Relaxed surfaces of MgScIr2 (Fm-3m)

Miller indices refer to the conventional cell with roughly a = 6.3 Å. A slab's termination, or an adsorbate's site, needn't be the most stable one. Unless it was free, the lattice is the bulk crystal's, which may come from another functional.

A (110) slab (14 Ir, 7 Mg and 7 Sc atoms), relaxed in r2SCAN:
28
Lattice="4.4575 0 0 0 6.3039 0 0 0 28.2726" pbc="T T F"
Mg 0 0 7.317
Sc 0 3.152 7.462
Ir 2.229 1.493 7.595
Ir 2.229 4.811 7.595
Sc 2.229 0 9.731
Ir 0 1.595 9.681
Mg 2.229 3.152 9.702
Ir 0 4.709 9.681
Mg 0 0 11.918
Ir 2.229 1.582 11.929
Sc 0 3.152 11.91
Ir 2.229 4.721 11.929
Sc 2.229 0 14.136
Ir 0 1.58 14.136
Mg 2.229 3.152 14.136
Ir 0 4.724 14.136
Ir 2.229 1.582 16.343
Ir 2.229 4.721 16.343
Mg 0 0 16.355
Sc 0 3.152 16.362
Sc 2.229 0 18.542
Ir 0 1.595 18.592
Mg 2.229 3.152 18.571
Ir 0 4.709 18.592
Ir 2.229 1.493 20.677
Ir 2.229 4.811 20.677
Sc 0 3.152 20.811
Mg 0 0 20.955

A (331) slab (32 Ir, 16 Mg and 16 Sc atoms), relaxed in r2SCAN with the first 22 atoms held:
64
Lattice="8.9151 0 0 2.2288 9.715 0 0 0 26.4697" pbc="T T F"
Sc 4.458 4.091 11.427
Sc 8.915 4.091 11.427
Ir 2.229 2.557 11.789
Ir 6.686 2.557 11.789
Mg 4.458 1.023 12.15
Mg 8.915 1.023 12.15
Ir 4.458 9.204 12.512
Ir 8.915 9.204 12.512
Sc 2.229 7.67 12.873
Sc 6.686 7.67 12.873
Ir 4.458 6.136 13.235
Ir 8.915 6.136 13.235
Mg 2.229 4.602 13.596
Mg 6.686 4.602 13.596
Ir 4.458 3.068 13.958
Ir 8.915 3.068 13.958
Sc 2.229 1.534 14.32
Sc 6.686 1.534 14.32
Ir 0 0 14.681
Ir 4.458 0 14.681
Mg 4.458 8.181 15.043
Mg 8.915 8.181 15.043
Mg 4.784 0.025 7.702
Mg 8.835 0.107 7.795
Ir 2.451 1.158 7.766
Ir 4.528 8.361 8.321
Ir 9.012 8.133 8.379
Sc 2.338 6.64 8.51
Sc 6.667 6.614 8.528
Ir 4.482 5.035 9.014
Ir 8.908 5.061 9.041
Mg 6.68 3.472 9.089
Mg 2.207 3.558 9.099
Ir 4.395 2.09 9.513
Ir 8.924 2.11 9.609
Sc 6.684 0.534 10.006
Sc 2.204 0.514 10.125
Ir 6.701 8.654 10.326
Ir 2.225 8.659 10.354
Mg 4.464 7.139 10.71
Mg 8.916 7.133 10.759
Ir 2.235 5.626 11.051
Ir 6.684 5.619 11.054
Ir 2.228 6.676 15.415
Ir 6.685 6.683 15.418
Sc 4.455 5.136 15.704
Sc 8.914 5.131 15.759
Ir 2.25 3.58 16.12
Ir 6.66 3.577 16.133
Mg 8.907 2.074 16.365
Mg 4.458 2.029 16.459
Ir 2.215 0.506 16.826
Ir 6.688 0.489 16.836
Sc 2.234 8.711 17.296
Sc 6.674 8.731 17.267
Ir 4.461 7.045 17.489
Ir 8.902 7.102 17.477
Ir 4.464 4.214 18.1
Mg 2.166 5.659 18.097
Mg 6.746 5.658 18.099
Ir 8.913 4.041 18.151
Sc 2.343 2.536 18.55
Sc 6.564 2.512 18.556
Ir 8.918 1.406 18.783

A (210) slab (32 Ir, 16 Mg and 16 Sc atoms), relaxed in r2SCAN:
64
Lattice="6.3039 0 0 0 14.096 0 0 0 26.1768" pbc="T T F"
Mg 3.152 10.96 7.479
Sc 3.152 3.868 7.594
Ir 1.305 2.192 8.439
Ir 4.999 2.192 8.439
Ir 1.271 9.34 8.459
Ir 5.033 9.34 8.459
Mg 3.152 7.198 8.695
Mg 0 13.883 8.658
Sc 3.152 0.083 8.802
Sc 0 6.92 8.757
Ir 1.605 4.93 9.455
Ir 4.699 4.93 9.455
Ir 1.592 11.913 9.457
Ir 4.712 11.913 9.457
Mg 3.152 2.821 10.368
Sc 3.152 9.86 10.356
Sc 0 2.899 10.51
Mg 0 9.926 10.572
Ir 1.576 0.684 10.917
Ir 4.728 0.684 10.917
Ir 1.555 7.726 10.903
Ir 4.749 7.726 10.903
Mg 0 5.633 11.616
Sc 3.152 5.651 11.561
Sc 0 12.687 11.553
Mg 3.152 12.674 11.564
Ir 1.6 3.556 12.503
Ir 4.704 3.556 12.503
Ir 1.609 10.614 12.517
Ir 4.695 10.614 12.517
Mg 0 1.421 13.115
Sc 3.152 1.394 13.066
Mg 3.152 8.446 13.061
Sc 0 8.473 13.111
Ir 1.552 6.311 13.674
Ir 4.752 6.311 13.674
Ir 1.543 13.35 13.659
Ir 4.761 13.35 13.659
Sc 0 4.216 14.616
Mg 3.152 4.234 14.561
Mg 0 11.289 14.613
Sc 3.152 11.277 14.624
Ir 1.597 2.141 15.274
Ir 4.707 2.141 15.274
Ir 1.576 9.183 15.26
Ir 4.728 9.183 15.26
Mg 3.152 14.037 15.605
Sc 3.152 6.968 15.666
Sc 0 0.008 15.821
Mg 0 7.046 15.809
Ir 1.547 4.937 16.722
Ir 4.757 4.937 16.722
Ir 1.56 12.05 16.72
Ir 4.744 12.05 16.72
Sc 3.152 2.947 17.42
Sc 0 9.784 17.375
Mg 0 2.669 17.482
Mg 3.152 10.081 17.518
Ir 1.881 0.527 17.717
Ir 4.423 0.527 17.717
Ir 1.847 7.675 17.738
Ir 4.456 7.675 17.738
Sc 0 6 18.582
Mg 0 13.003 18.698

A (111) slab (16 Ir, 8 Mg and 8 Sc atoms), relaxed in r2SCAN with the first 14 atoms held:
32
Lattice="4.4575 0 0 0 7.7207 0 0 0 29.4583" pbc="T T F"
Sc 2.229 1.287 11.999
Sc 0 5.147 11.999
Ir 0 0 12.909
Ir 2.229 3.86 12.909
Mg 0 2.574 13.819
Mg 2.229 6.434 13.819
Ir 2.229 1.287 14.729
Ir 0 5.147 14.729
Sc 0 0 15.639
Sc 2.229 3.86 15.639
Ir 0 2.574 16.549
Ir 2.229 6.434 16.549
Mg 2.229 1.287 17.459
Mg 0 5.147 17.459
Ir 0 0.02 7.76
Sc 0 2.597 8.385
Sc 2.229 6.408 8.361
Ir 2.229 1.277 9.249
Ir 0 5.182 9.307
Mg 2.229 3.848 10.15
Mg 0 0.023 10.277
Ir 0 2.593 11.043
Ir 2.229 6.421 11.088
Ir 0 0.052 18.354
Ir 2.229 3.824 18.39
Sc 2.229 6.41 19.095
Sc 0 2.613 19.339
Ir 2.229 1.171 20.217
Ir 0 5.338 20.443
Mg 2.229 3.719 21.139
Mg 0 0.249 21.367
Ir 2.229 6.428 21.497
